Relaxed structures from a DFT study of these cases:
- bis(ethylcyclopentadienyl)ruthenium adsorbed on a full inhibitor layer of trimethoxy(phenyl)silane (bound by SiPh(OMe)3 + H* → SiC8H11O2* + CH4O; 2.1 per nm²) on amorphous SiO2 with 4.1 OH per nm²
- the reaction O-H* + Ru(EtCp)2 → O-Ru(EtCp)* + EtCpH (Ru(EtCp)2 = bis(ethylcyclopentadienyl)ruthenium) at a full inhibitor layer of trimethoxy(phenyl)silane (bound by SiPh(OMe)3 + H* → SiC8H11O2* + CH4O; 2.1 per nm²) on amorphous SiO2 with 4.1 OH per nm²
- the reaction O-[C8H11O2Si]* + Ru(EtCp)2 → O-Ru(EtCp)* + [C8H11O2Si]EtCp (Ru(EtCp)2 = bis(ethylcyclopentadienyl)ruthenium) at a full inhibitor layer of trimethoxy(phenyl)silane (bound by SiPh(OMe)3 + H* → SiC8H11O2* + CH4O; 2.1 per nm²) on amorphous SiO2 with 4.1 OH per nm²
- bis(ethylcyclopentadienyl)ruthenium adsorbed on a full inhibitor layer of trimethoxy(phenyl)silane (bound by SiPh(OMe)3 + H* → SiC8H11O2* + CH4O; 2.1 per nm²), less one molecule per cell, on amorphous SiO2 with 4.1 OH per nm²
- the reaction O-H* + Ru(EtCp)2 → O-Ru(EtCp)* + EtCpH (Ru(EtCp)2 = bis(ethylcyclopentadienyl)ruthenium) at a full inhibitor layer of trimethoxy(phenyl)silane (bound by SiPh(OMe)3 + H* → SiC8H11O2* + CH4O; 2.1 per nm²), less one molecule per cell, on amorphous SiO2 with 4.1 OH per nm²
- the reaction O-[C8H11O2Si]* + Ru(EtCp)2 → O-Ru(EtCp)* + [C8H11O2Si]EtCp (Ru(EtCp)2 = bis(ethylcyclopentadienyl)ruthenium) at a full inhibitor layer of trimethoxy(phenyl)silane (bound by SiPh(OMe)3 + H* → SiC8H11O2* + CH4O; 2.1 per nm²), less one molecule per cell, on amorphous SiO2 with 4.1 OH per nm²

They can include metastable forms and reference structures, such as a clean host or a free molecule. Learned potentials proposed many of the starting structures, and made any amorphous part.

A slab (C38H60O66RuSi32), relaxed in r2SCAN+rVV10 with the first 34 atoms held:
197
Lattice="12.0481 0 0 -0.1842 12.0409 0 0 0 32.5" pbc="T T F"
H 6.495 8.504 6
H 1.397 2.37 6.221
H 5.891 4.253 6.189
H 11.44 11.547 6.236
O 0.269 11.591 6.618
O 0.771 2.226 6.933
O 8.161 3.645 7.092
H 10.633 4.226 7.212
Si 6.606 3.958 7.436
Si 6.571 8.685 7.449
Si 0.771 0.764 7.654
O 7.192 10.182 7.744
H 2.94 4.14 7.884
Si 9.444 3.98 8.027
O 5.941 2.668 8.148
O 7.549 7.546 8.092
O 5.076 8.57 8.086
O 2.237 0.405 8.21
O 6.488 5.182 8.481
O 9.145 0.083 8.704
O 11.695 0.874 8.784
O 9.067 5.368 8.81
O 3.884 10.753 8.875
O 9.703 2.679 8.951
Si 7.654 6.183 8.968
Si 7.948 10.878 9.001
Si 3.326 0.06 9.347
Si 10.2 1.178 9.301
Si 4.285 9.267 9.312
O 8.806 9.659 9.647
O 2.968 8.441 9.835
O 6.863 11.426 10.101
O 5.329 9.28 10.562
O 2.308 11.819 10.685
Si 3.023 4.297 9.33
O 3.035 5.892 9.464
O 4.475 1.161 9.661
Si 5.369 2.51 9.665
O 4.386 3.739 9.997
O 1.804 3.601 10.144
O 7.321 6.451 10.526
Si 2.854 7.023 10.573
O 6.56 2.622 10.78
O 10.335 1.073 10.901
Si 9.185 9.478 11.22
O 1.401 6.79 11.256
O 11.736 3.241 11.545
O 10.66 10.031 11.486
O 4.13 7.037 11.587
Si 1.303 3.316 11.66
O 9.011 7.966 11.74
Si 7.085 11.487 11.708
Si 10.487 2.304 11.94
O 9.068 3.148 11.86
Si 4.969 8.404 11.925
O 7.969 0.85 12.039
Si 7.6 2.413 12.005
Si 7.662 7.089 11.968
Si 1.994 0.297 12.129
O 8.141 10.341 12.108
O 1.981 1.934 12.211
O 0.293 11.858 12.325
O 6.41 7.977 12.512
O 1.677 4.588 12.626
Si 1.147 6.137 12.724
O 5.835 11.367 12.721
Si 11.413 10.629 12.785
O 3.982 9.277 12.851
O 7.958 5.969 13.078
O 11.677 6.159 13.302
O 0.288 9.402 13.284
O 2.709 11.617 13.267
O 10.77 1.795 13.432
H 4.442 5.249 13.406
O 7.058 2.774 13.485
H 9.319 3.859 13.59
O 1.914 7.191 13.706
O 10.342 11.243 13.854
Si 3.359 10.287 13.952
Si 1.138 8.501 14.33
H 7.911 10.264 14.305
Si 5.935 11.329 14.383
Si 10.276 0.689 14.512
O 9.311 4.219 14.487
C 4.39 5.169 14.492
Si 8.59 5.668 14.537
H 2.062 3.197 14.692
O 8.73 1.04 14.807
H 4.919 4.266 14.813
H 3.352 5.093 14.809
Si 7.351 1.907 14.866
Si 11.31 6.511 14.877
O 9.714 6.771 14.948
O 2.289 9.486 14.88
O 7.135 10.374 14.862
O 4.531 10.762 14.929
O 6.193 0.788 14.957
O 4.959 6.352 15.063
O 0.046 7.871 15.342
C 2.058 2.884 15.738
O 7.471 5.617 15.694
O 11.786 5.312 15.812
O 11.132 0.823 15.861
H 1.238 2.186 15.905
H 1.903 11.967 15.942
H 3.006 2.392 15.964
H 7.382 3.772 16.101
O 7.223 2.82 16.177
Si 6.059 6.28 16.245
O 1.942 4.021 16.588
H 4.277 8.496 16.782
C 6.354 7.945 16.947
O 11.088 10.517 16.884
C 1.967 11.838 17.026
Si 0.565 4.7 17.087
H 9.709 3.1 17.163
H 8.479 7.722 17.245
C 5.255 8.783 17.156
H 2.077 10.771 17.243
Si 11.515 0.051 17.254
H 3.027 0.334 17.392
O 5.529 5.242 17.385
C 7.61 8.351 17.415
H 9.923 4.814 17.545
H 3.083 6.207 17.621
H 10.729 8.648 17.642
O 1.008 0.33 17.678
H 8.6 0.651 17.719
O 11.622 3.601 17.757
C 10.214 3.797 17.833
H 0.362 9.177 17.77
C 11.371 9.505 17.846
C 5.4 9.99 17.825
H 4.544 10.638 17.969
C 7.759 9.56 18.08
H 5.749 2.073 18.34
C 1.039 6.024 18.286
C 2.329 6.571 18.312
C 6.651 10.373 18.29
H 3.562 3.621 18.372
H 7.139 4.385 18.393
H 8.733 9.881 18.428
C 9.138 0.843 18.642
C 6.273 5.028 18.585
C 10.522 0.641 18.699
H 6.774 11.314 18.809
C 4.845 1.865 18.893
C 3.68 2.689 18.902
H 9.889 3.607 18.857
H 11.184 9.853 18.868
H 6.618 5.977 19.01
H 11.149 6.069 19.237
C 0.101 6.49 19.217
C 2.665 7.552 19.24
H 5.623 4.525 19.299
H 3.671 7.958 19.255
C 4.571 0.713 19.695
C 8.441 1.323 19.746
H 7.372 1.503 19.695
C 2.691 2.046 19.702
C 11.181 0.917 19.903
H 1.69 2.414 19.874
H 5.067 11.944 19.904
H 0.203 0.773 19.959
C 0.433 7.475 20.138
C 1.716 8.007 20.148
C 3.232 0.816 20.198
H 1.725 11.206 20.367
C 9.118 1.603 20.928
H 11.743 7.82 20.853
H 1.983 8.767 20.872
C 10.49 1.396 21.008
Ru 4.416 2.471 20.96
C 2.338 11.835 21.029
H 1.776 4.585 21.091
H 3.89 10.321 21.193
H 6.911 3.942 21.439
H 4.603 5.339 21.516
H 1.82 0.306 21.696
H 8.577 1.992 21.783
C 3.276 10.951 21.842
H 11.023 1.616 21.927
C 5.997 3.633 21.923
C 4.775 4.374 21.968
C 1.774 4.987 22.106
H 2.306 5.938 22.082
H 0.741 5.199 22.389
H 3.951 11.561 22.444
H 2.718 10.294 22.511
C 5.801 2.417 22.646
C 3.814 3.618 22.716
H 6.533 1.641 22.806
C 4.46 2.412 23.134
C 2.419 4.015 23.081
H 1.814 3.106 23.165
H 4.002 1.637 23.73
H 2.434 4.461 24.084

A slab (C38H60O66RuSi32), relaxed in r2SCAN+rVV10 with the first 34 atoms held:
197
Lattice="12.0481 0 0 -0.1842 12.0409 0 0 0 32.5" pbc="T T F"
H 6.495 8.504 6
H 1.397 2.37 6.221
H 5.891 4.253 6.189
H 11.44 11.547 6.236
O 0.269 11.591 6.618
O 0.771 2.226 6.933
O 8.161 3.645 7.092
H 10.633 4.226 7.212
Si 6.606 3.958 7.436
Si 6.571 8.685 7.449
Si 0.771 0.764 7.654
O 7.192 10.182 7.744
H 2.94 4.14 7.884
Si 9.444 3.98 8.027
O 5.941 2.668 8.148
O 7.549 7.546 8.092
O 5.076 8.57 8.086
O 2.237 0.405 8.21
O 6.488 5.182 8.481
O 9.145 0.083 8.704
O 11.695 0.874 8.784
O 9.067 5.368 8.81
O 3.884 10.753 8.875
O 9.703 2.679 8.951
Si 7.654 6.183 8.968
Si 7.948 10.878 9.001
Si 3.326 0.06 9.347
Si 10.2 1.178 9.301
Si 4.285 9.267 9.312
O 8.806 9.659 9.647
O 2.968 8.441 9.835
O 6.863 11.426 10.101
O 5.329 9.28 10.562
O 2.308 11.819 10.685
Si 3.022 4.298 9.331
O 3.029 5.893 9.462
O 4.475 1.162 9.662
Si 5.368 2.513 9.665
O 4.388 3.743 9.994
O 1.808 3.602 10.152
O 7.325 6.452 10.529
Si 2.849 7.022 10.574
O 6.562 2.63 10.774
O 10.335 1.083 10.903
Si 9.186 9.478 11.22
O 1.399 6.784 11.262
O 10.662 10.032 11.479
O 11.744 3.25 11.552
O 4.128 7.035 11.587
Si 1.314 3.318 11.671
Si 7.085 11.491 11.704
O 9.004 7.97 11.751
Si 10.489 2.317 11.939
O 9.066 3.155 11.867
Si 4.965 8.403 11.92
O 7.956 0.858 12.039
Si 7.595 2.423 12.006
Si 7.661 7.084 11.976
Si 2.003 0.297 12.134
O 8.144 10.347 12.107
O 1.987 1.933 12.218
O 0.302 11.857 12.329
O 6.401 7.968 12.519
O 1.7 4.587 12.637
Si 1.151 6.131 12.733
O 5.826 11.348 12.702
Si 11.412 10.634 12.78
O 3.979 9.269 12.853
O 7.948 5.967 13.09
O 11.684 6.122 13.318
O 0.273 9.406 13.292
O 2.727 11.618 13.268
O 10.776 1.808 13.432
O 7.035 2.788 13.48
H 9.312 3.86 13.637
O 1.906 7.199 13.709
O 10.327 11.253 13.834
H 4.664 5.666 13.88
Si 3.359 10.281 13.955
H 7.888 10.246 14.212
Si 1.126 8.506 14.34
Si 5.937 11.32 14.36
Si 10.262 0.7 14.498
O 9.256 4.212 14.535
Si 8.563 5.677 14.564
O 8.713 1.055 14.77
O 7.16 10.38 14.828
O 6.179 0.78 14.92
Si 7.329 1.912 14.853
C 4.411 5.495 14.929
Si 11.306 6.498 14.885
O 9.713 6.764 14.936
O 2.283 9.49 14.877
O 4.55 10.728 14.933
H 1.712 3.427 15.034
H 3.329 5.483 15.044
H 4.803 4.52 15.238
O 0.029 7.866 15.333
O 7.45 5.689 15.714
O 4.938 6.557 15.733
H 9.829 9.358 15.703
O 11.095 0.8 15.86
O 11.795 5.319 15.85
H 2.349 0.181 16.103
H 2.959 2.71 16.078
C 1.944 3.11 16.054
O 7.191 2.753 16.202
H 7.26 3.712 16.263
H 1.244 2.333 16.364
H 5.314 9.099 16.547
Si 6.245 6.276 16.66
C 10.05 9.609 16.74
O 11.254 10.372 16.805
O 1.893 4.224 16.95
H 1.927 10.705 17.006
C 1.973 11.789 17.092
H 2.903 6.817 17.155
H 9.199 10.148 17.168
Si 11.307 11.951 17.191
H 8.925 1.402 17.321
H 9.718 3.702 17.262
Si 0.522 5.029 17.274
H 10.197 8.685 17.301
C 6.018 9.018 17.365
O 0.952 0.265 17.639
C 6.648 7.795 17.611
O 6.057 5.009 17.667
H 2.973 0.031 17.758
H 9.857 5.355 17.893
C 2.195 7.251 17.855
H 5.788 11.073 17.956
C 10.128 4.308 18.073
C 0.987 6.597 18.133
O 11.54 4.132 18.158
H 4.055 4.796 18.205
H 3.453 8.945 18.247
C 6.281 10.127 18.16
C 9.182 1.105 18.329
C 2.509 8.459 18.467
C 10.351 0.379 18.569
H 2.976 2.685 18.576
C 5.03 4.985 18.662
C 7.546 7.709 18.686
H 8.027 6.761 18.912
H 9.688 3.984 19.016
C 0.104 7.2 19.038
H 7.458 2.074 19.146
H 4.991 5.934 19.207
C 7.179 10.026 19.216
H 11.216 6.711 19.289
C 8.344 1.489 19.369
H 5.25 4.183 19.365
C 1.613 9.048 19.353
C 3.025 2.081 19.468
C 7.811 8.815 19.48
C 0.408 8.417 19.637
H 5.225 1.849 19.841
H 1.856 10.002 19.811
H 7.392 10.892 19.832
C 10.645 0.021 19.892
H 0.867 1.73 19.917
C 4.208 1.65 20.145
H 11.367 11.504 20.108
C 1.901 1.579 20.19
H 8.51 8.739 20.306
H 11.753 8.869 20.328
H 2.794 5.678 20.51
H 0.235 4.815 20.631
C 8.659 1.141 20.677
C 9.808 0.396 20.936
C 2.377 0.836 21.32
C 3.81 0.886 21.285
C 2.85 5.092 21.416
H 8.014 1.445 21.493
Ru 3.02 2.92 21.471
C 0.289 4.747 21.72
H 11.706 2.682 21.818
H 10.375 3.84 21.865
H 5.046 5.014 21.864
H 1.123 11.131 21.891
H 10.057 0.123 21.955
H 4.477 0.42 21.994
C 1.72 4.549 22.11
C 4.037 4.741 22.131
H -0.046 5.719 22.106
C 11.395 3.654 22.206
C 1.529 0.086 22.3
H 0.566 0.597 22.391
H 11.373 3.593 23.296
C 2.224 3.863 23.264
C 3.65 3.977 23.275
H 2.892 11.369 23.623
C 1.979 11.965 23.676
H 1.628 3.35 24.003
H 4.313 3.571 24.022
H 2.424 0.898 24.092
H 1.298 11.462 24.363

A slab (C38H60O66RuSi32), relaxed in r2SCAN+rVV10 with the first 34 atoms held:
197
Lattice="12.0481 0 0 -0.1842 12.0409 0 0 0 32.5" pbc="T T F"
H 6.495 8.504 6
H 1.397 2.37 6.221
H 5.891 4.253 6.189
H 11.44 11.547 6.236
O 0.269 11.591 6.618
O 0.771 2.226 6.933
O 8.161 3.645 7.092
H 10.633 4.226 7.212
Si 6.606 3.958 7.436
Si 6.571 8.685 7.449
Si 0.771 0.764 7.654
O 7.192 10.182 7.744
H 2.94 4.14 7.884
Si 9.444 3.98 8.027
O 5.941 2.668 8.148
O 7.549 7.546 8.092
O 5.076 8.57 8.086
O 2.237 0.405 8.21
O 6.488 5.182 8.481
O 9.145 0.083 8.704
O 11.695 0.874 8.784
O 9.067 5.368 8.81
O 3.884 10.753 8.875
O 9.703 2.679 8.951
Si 7.654 6.183 8.968
Si 7.948 10.878 9.001
Si 3.326 0.06 9.347
Si 10.2 1.178 9.301
Si 4.285 9.267 9.312
O 8.806 9.659 9.647
O 2.968 8.441 9.835
O 6.863 11.426 10.101
O 5.329 9.28 10.562
O 2.308 11.819 10.685
Si 3.008 4.294 9.333
O 3.014 5.889 9.467
O 4.476 1.163 9.665
Si 5.366 2.517 9.665
O 4.374 3.738 9.995
O 1.791 3.598 10.158
O 7.298 6.47 10.514
Si 2.853 7.023 10.575
O 6.558 2.656 10.775
O 10.34 1.081 10.908
Si 9.205 9.472 11.211
O 1.412 6.789 11.283
O 10.703 9.987 11.446
O 11.744 3.225 11.607
O 4.137 7.034 11.58
Si 1.314 3.307 11.681
O 9.007 7.961 11.728
Si 7.105 11.47 11.715
O 9.071 3.139 11.897
Si 4.967 8.408 11.918
O 7.94 0.862 12.012
Si 10.486 2.289 11.976
Si 7.587 2.422 12.005
Si 7.651 7.101 11.955
Si 2.011 0.293 12.134
O 8.196 10.363 12.092
O 2 1.928 12.226
O 0.314 11.843 12.313
O 6.4 7.985 12.52
O 1.705 4.576 12.645
Si 1.168 6.121 12.746
Si 11.447 10.594 12.743
O 3.964 9.267 12.842
O 5.883 11.302 12.761
O 7.921 5.953 13.036
O 11.699 6.138 13.322
O 0.331 9.376 13.252
O 2.73 11.62 13.276
O 10.764 1.76 13.476
O 7.029 2.773 13.486
H 9.261 3.919 13.602
H 4.477 5.624 13.589
O 1.938 7.163 13.74
O 10.38 11.2 13.81
Si 3.364 10.28 13.952
Si 1.157 8.484 14.327
Si 5.955 11.312 14.421
Si 10.219 0.609 14.482
O 9.277 4.291 14.495
Si 8.549 5.736 14.514
C 4.387 5.236 14.604
O 8.651 0.931 14.688
H 5.01 4.339 14.692
Si 7.335 1.883 14.846
H 3.35 4.969 14.803
O 9.683 6.859 14.845
O 6.135 0.797 14.944
Si 11.262 6.542 14.863
O 2.296 9.48 14.882
O 4.549 10.709 14.937
H 0.866 3.048 14.965
O 7.111 10.354 14.975
H 2.551 2.623 15.346
O 0.038 7.883 15.333
H 7.964 10.618 15.354
O 4.777 6.25 15.538
O 7.431 5.866 15.647
C 1.576 2.856 15.775
O 11.616 5.347 15.864
O 10.896 0.654 15.953
O 7.455 2.723 16.184
H 0.944 11.24 16.24
H 5.262 8.873 16.324
H 1.221 2.004 16.359
H 6.856 3.413 16.547
Si 6.069 6.046 16.496
O 9.531 10.492 16.507
O 1.722 4.01 16.61
H 8.657 8.639 16.587
H 9.885 2.957 16.988
H 0.856 9.697 17.134
Si 0.409 4.812 17.156
C 9.293 9.262 17.213
C 0.878 10.783 17.232
Si 10.387 11.702 17.229
O 5.996 4.6 17.285
C 5.672 8.716 17.312
H 3.98 4.079 17.421
H 2.975 6.372 17.418
H 10.239 8.747 17.393
H 7.733 0.481 17.475
H 9.597 4.611 17.537
C 6.122 7.445 17.688
C 10.078 3.662 17.794
H 1.757 11.071 17.811
H 5.397 10.764 17.881
O 11.766 11.229 17.927
O 11.485 3.823 17.995
C 4.848 4.239 18.064
C 2.252 6.781 18.116
C 0.97 6.226 18.197
H 8.787 9.454 18.163
C 5.743 9.786 18.196
H 2.418 2.682 18.344
C 8.204 0.641 18.439
H 4.479 0.937 18.464
C 9.563 0.355 18.61
H 5.079 3.327 18.61
H 9.648 3.279 18.719
H 4.615 5.03 18.78
C 2.61 7.861 18.915
H 3.611 8.27 18.856
C 2.508 1.843 19.016
C 6.624 7.269 18.984
C 3.602 0.929 19.096
C 0.044 6.816 19.069
H 11.093 6.398 19.156
H 6.973 6.29 19.3
H 6.39 1.364 19.35
C 7.441 1.136 19.489
C 6.243 9.596 19.48
C 0.388 7.918 19.841
C 1.678 8.43 19.774
C 10.126 0.54 19.879
C 6.676 8.334 19.877
H 11.168 0.292 20.03
C 1.541 1.457 19.99
C 3.123 12.02 20.124
H 0.601 1.961 20.154
H 6.307 10.433 20.166
H 1.957 9.282 20.382
H 3.751 11.193 20.425
H 11.704 8.366 20.505
C 2.026 0.299 20.683
C 8.023 1.329 20.736
C 9.362 1.019 20.935
H 5.971 3.363 20.912
H 0.864 4.265 20.866
H 3.741 4.877 20.874
H 7.057 8.181 20.88
Ru 3.389 1.975 21.004
H 0.384 10.893 21.17
H 1.617 5.749 21.437
C 5.1 3.221 21.535
C 3.919 4.026 21.515
H 7.431 1.712 21.557
C 1.014 4.894 21.746
C 1.097 11.535 21.703
H 9.805 1.149 21.915
H 0.043 5.279 22.061
H 11.955 1.08 22.249
H 1.797 10.863 22.209
C 4.925 2.211 22.532
C 3.006 3.525 22.498
C 0.531 0.328 22.734
H 5.631 1.439 22.8
C 1.682 4.115 22.871
C 3.639 2.402 23.123
H 1.024 3.314 23.22
H 1.232 0.857 23.379
H 11.751 11.744 23.354
H 1.832 4.78 23.732
H 3.217 1.806 23.92

A slab (C24H42O66Si32), relaxed in r2SCAN+rVV10 with the first 34 atoms held:
164
Lattice="12.0481 0 0 -0.1842 12.0409 0 0 0 30" pbc="T T F"
H 6.495 8.504 6
H 1.397 2.37 6.221
H 5.891 4.253 6.189
H 11.44 11.547 6.236
O 0.269 11.591 6.618
O 0.771 2.226 6.933
O 8.161 3.645 7.092
H 10.633 4.226 7.212
Si 6.606 3.958 7.436
Si 6.571 8.685 7.449
Si 0.771 0.764 7.654
O 7.192 10.182 7.744
H 2.94 4.14 7.884
Si 9.444 3.98 8.027
O 5.941 2.668 8.148
O 7.549 7.546 8.092
O 5.076 8.57 8.086
O 2.237 0.405 8.21
O 6.488 5.182 8.481
O 9.145 0.083 8.704
O 11.695 0.874 8.784
O 9.067 5.368 8.81
O 3.884 10.753 8.875
O 9.703 2.679 8.951
Si 7.654 6.183 8.968
Si 7.948 10.878 9.001
Si 3.326 0.06 9.346
Si 10.2 1.178 9.301
Si 4.285 9.267 9.312
O 8.806 9.659 9.647
O 2.968 8.441 9.835
O 6.863 11.426 10.101
O 5.329 9.28 10.562
O 2.308 11.819 10.685
Si 3.009 4.297 9.331
O 3.016 5.893 9.463
O 4.474 1.164 9.664
Si 5.363 2.517 9.663
O 4.374 3.742 9.992
O 1.794 3.604 10.157
O 7.31 6.464 10.52
Si 2.851 7.023 10.574
O 6.549 2.655 10.778
O 10.332 1.079 10.906
Si 9.206 9.477 11.212
O 1.407 6.789 11.276
O 10.699 10.001 11.452
O 11.737 3.233 11.577
O 4.135 7.032 11.58
Si 1.306 3.312 11.677
O 9.013 7.966 11.73
Si 7.103 11.471 11.714
O 9.06 3.147 11.875
Si 4.969 8.404 11.917
O 7.932 0.864 12.019
Si 10.478 2.303 11.954
Si 7.581 2.425 12.005
Si 7.662 7.099 11.962
Si 2.01 0.297 12.133
O 8.194 10.365 12.093
O 1.993 1.933 12.223
O 0.312 11.851 12.315
O 6.403 7.977 12.518
O 1.682 4.579 12.648
Si 1.149 6.126 12.738
O 3.965 9.262 12.841
Si 11.44 10.609 12.751
O 5.879 11.293 12.757
O 7.951 5.967 13.054
O 11.677 6.16 13.308
O 0.319 9.389 13.265
O 2.728 11.618 13.273
O 10.757 1.787 13.453
O 7.032 2.783 13.488
H 9.263 3.904 13.584
H 4.362 5.6 13.638
O 1.922 7.167 13.732
O 10.378 11.224 13.819
Si 3.362 10.276 13.948
Si 1.146 8.487 14.329
Si 5.951 11.314 14.416
Si 10.226 0.646 14.473
O 9.285 4.26 14.483
Si 8.553 5.703 14.536
O 8.654 0.944 14.697
H 4.968 4.316 14.704
C 4.33 5.206 14.654
Si 7.33 1.886 14.847
O 6.129 0.801 14.925
H 3.307 4.921 14.903
Si 11.284 6.519 14.873
O 9.695 6.797 14.933
O 2.293 9.478 14.88
O 4.548 10.704 14.934
O 7.114 10.37 14.991
H 0.987 2.876 15.234
O 0.029 7.883 15.336
H 7.97 10.674 15.324
O 7.403 5.791 15.642
O 4.756 6.222 15.568
H 2.653 2.519 15.744
O 11.755 5.314 15.812
O 10.942 0.748 15.916
C 1.648 2.755 16.099
H 0.893 11.273 16.131
O 7.431 2.715 16.192
H 5.229 8.832 16.316
Si 6.057 6.012 16.512
H 6.818 3.381 16.57
O 9.592 10.621 16.59
H 1.275 1.933 16.713
H 8.749 8.756 16.7
H 9.701 3.337 16.89
O 1.721 3.957 16.868
H 0.735 9.766 17.077
C 0.865 10.848 17.139
Si 0.395 4.834 17.219
Si 10.455 11.863 17.243
O 5.965 4.586 17.337
H 2.875 6.536 17.34
C 5.677 8.696 17.291
C 9.385 9.396 17.309
H 9.596 4.984 17.535
H 10.341 8.894 17.481
H 7.774 0.244 17.595
H 3.934 4.166 17.609
H 1.816 11.055 17.63
C 9.944 3.965 17.744
C 6.155 7.437 17.67
H 5.397 10.75 17.836
O 11.865 11.425 17.911
O 11.347 3.938 18.01
C 2.159 6.921 18.061
C 4.854 4.272 18.187
C 0.916 6.293 18.221
C 5.767 9.781 18.155
H 8.892 9.587 18.265
C 8.261 0.667 18.468
C 9.654 0.618 18.579
H 9.424 3.59 18.624
H 5.083 3.333 18.69
H 3.459 8.508 18.687
C 2.489 8.042 18.812
H 4.715 5.056 18.936
C 6.719 7.292 18.945
C 0.008 6.844 19.134
H 6.407 1.29 19.349
H 7.097 6.323 19.261
H 11.089 6.372 19.279
C 6.319 9.619 19.421
C 7.486 1.254 19.458
C 10.251 1.149 19.729
C 1.571 8.576 19.711
H 11.329 1.115 19.834
C 6.792 8.372 19.817
C 0.325 7.982 19.866
H 6.392 10.465 20.094
H 1.825 9.46 20.283
C 8.094 1.785 20.589
H 11.651 8.403 20.557
C 9.477 1.725 20.727
H 7.223 8.244 20.804
H 7.491 2.245 21.364
H 9.95 2.131 21.612

A slab (C24H42O66Si32), relaxed in r2SCAN+rVV10 with the first 34 atoms held:
164
Lattice="12.0481 0 0 -0.1842 12.0409 0 0 0 30" pbc="T T F"
H 6.495 8.504 6
H 1.397 2.37 6.221
H 5.891 4.253 6.189
H 11.44 11.547 6.236
O 0.269 11.591 6.618
O 0.771 2.226 6.933
O 8.161 3.645 7.092
H 10.633 4.226 7.212
Si 6.606 3.958 7.436
Si 6.571 8.685 7.449
Si 0.771 0.764 7.654
O 7.192 10.182 7.744
H 2.94 4.14 7.884
Si 9.444 3.98 8.027
O 5.941 2.668 8.148
O 7.549 7.546 8.092
O 5.076 8.57 8.086
O 2.237 0.405 8.21
O 6.488 5.182 8.481
O 9.145 0.083 8.704
O 11.695 0.874 8.784
O 9.067 5.368 8.81
O 3.884 10.753 8.875
O 9.703 2.679 8.951
Si 7.654 6.183 8.968
Si 7.948 10.878 9.001
Si 3.326 0.06 9.346
Si 10.2 1.178 9.301
Si 4.285 9.267 9.312
O 8.806 9.659 9.647
O 2.968 8.441 9.835
O 6.863 11.426 10.101
O 5.329 9.28 10.562
O 2.308 11.819 10.685
Si 3.021 4.296 9.33
O 3.025 5.89 9.469
O 4.474 1.162 9.662
Si 5.368 2.511 9.665
O 4.387 3.741 9.996
O 1.806 3.593 10.143
O 7.329 6.445 10.53
Si 2.852 7.025 10.575
O 6.558 2.62 10.779
O 10.334 1.071 10.901
Si 9.196 9.476 11.215
O 1.401 6.798 11.265
O 11.734 3.241 11.536
O 10.674 10.025 11.475
O 4.134 7.039 11.58
Si 1.301 3.313 11.659
O 9.023 7.964 11.734
Si 7.092 11.477 11.709
Si 10.487 2.305 11.934
O 9.065 3.146 11.857
Si 4.974 8.404 11.925
O 7.967 0.845 12.038
Si 7.598 2.407 12.002
Si 7.673 7.091 11.97
Si 1.999 0.295 12.133
O 8.156 10.34 12.105
O 1.977 1.933 12.215
O 0.302 11.848 12.333
O 6.421 7.984 12.502
O 1.669 4.589 12.621
Si 1.142 6.138 12.729
O 5.851 11.341 12.731
Si 11.416 10.62 12.781
O 3.982 9.271 12.853
O 7.975 5.985 13.09
H 4.286 5.322 13.233
O 11.674 6.161 13.315
O 0.28 9.391 13.294
O 2.721 11.617 13.268
O 10.777 1.795 13.425
O 7.058 2.764 13.484
H 9.3 3.859 13.577
O 1.913 7.188 13.715
O 10.334 11.237 13.838
Si 3.363 10.282 13.955
C 4.403 5.187 14.306
Si 1.135 8.496 14.341
H 7.941 10.267 14.376
Si 5.946 11.307 14.392
Si 10.287 0.684 14.499
O 9.307 4.208 14.478
H 5.01 4.295 14.488
Si 8.592 5.66 14.552
O 8.742 1.035 14.804
H 1.826 3.349 14.786
H 3.43 5.047 14.776
O 5.021 6.368 14.835
Si 7.357 1.897 14.863
Si 11.327 6.493 14.899
O 2.285 9.49 14.884
O 7.135 10.346 14.895
O 4.539 10.745 14.937
O 6.207 0.77 14.955
O 9.728 6.737 14.998
O 0.049 7.864 15.359
O 7.451 5.605 15.692
O 11.167 0.801 15.833
H 2.999 2.52 15.83
C 1.989 2.93 15.781
O 11.852 5.29 15.805
H 1.263 2.136 15.956
H 7.363 3.765 16.089
Si 5.981 6.233 16.133
H 1.854 11.955 16.055
O 7.219 2.811 16.169
H 4.174 8.441 16.725
O 1.881 3.942 16.778
O 11.036 10.511 16.892
H 9.635 3.172 16.973
C 6.23 7.841 16.978
O 5.282 5.133 17.102
C 1.892 11.833 17.142
Si 0.499 4.686 17.165
C 5.129 8.679 17.183
Si 11.451 0.045 17.26
H 8.527 0.335 17.449
H 8.326 7.561 17.397
H 1.999 10.768 17.367
H 2.947 0.332 17.516
H 9.799 4.869 17.458
H 2.907 6.379 17.609
C 7.455 8.189 17.56
H 10.555 8.658 17.62
C 10.062 3.837 17.723
O 0.92 0.33 17.768
O 11.47 3.647 17.793
H 0.197 9.123 17.858
C 11.216 9.488 17.868
C 5.243 9.822 17.963
H 4.383 10.465 18.109
C 2.165 6.669 18.347
C 7.571 9.331 18.34
C 8.949 0.711 18.376
H 6.541 4.12 18.404
C 5.683 4.799 18.422
C 0.925 6.017 18.374
C 10.332 0.669 18.587
C 6.46 10.14 18.551
H 9.63 3.601 18.696
H 8.523 9.598 18.783
H 4.846 4.296 18.906
H 10.978 9.845 18.876
H 5.94 5.694 18.997
H 7.032 1.308 19.134
H 6.551 11.021 19.173
C 8.096 1.248 19.333
C 2.47 7.654 19.28
H 3.44 8.136 19.257
H 11.096 5.873 19.426
C 0.004 6.383 19.363
C 10.836 1.163 19.796
H 11.906 1.162 19.964
C 1.538 8.01 20.249
C 0.303 7.374 20.291
C 8.613 1.728 20.531
C 9.984 1.679 20.764
H 11.626 7.643 21.05
H 1.778 8.779 20.975
H 7.949 2.147 21.279
H 10.39 2.059 21.695
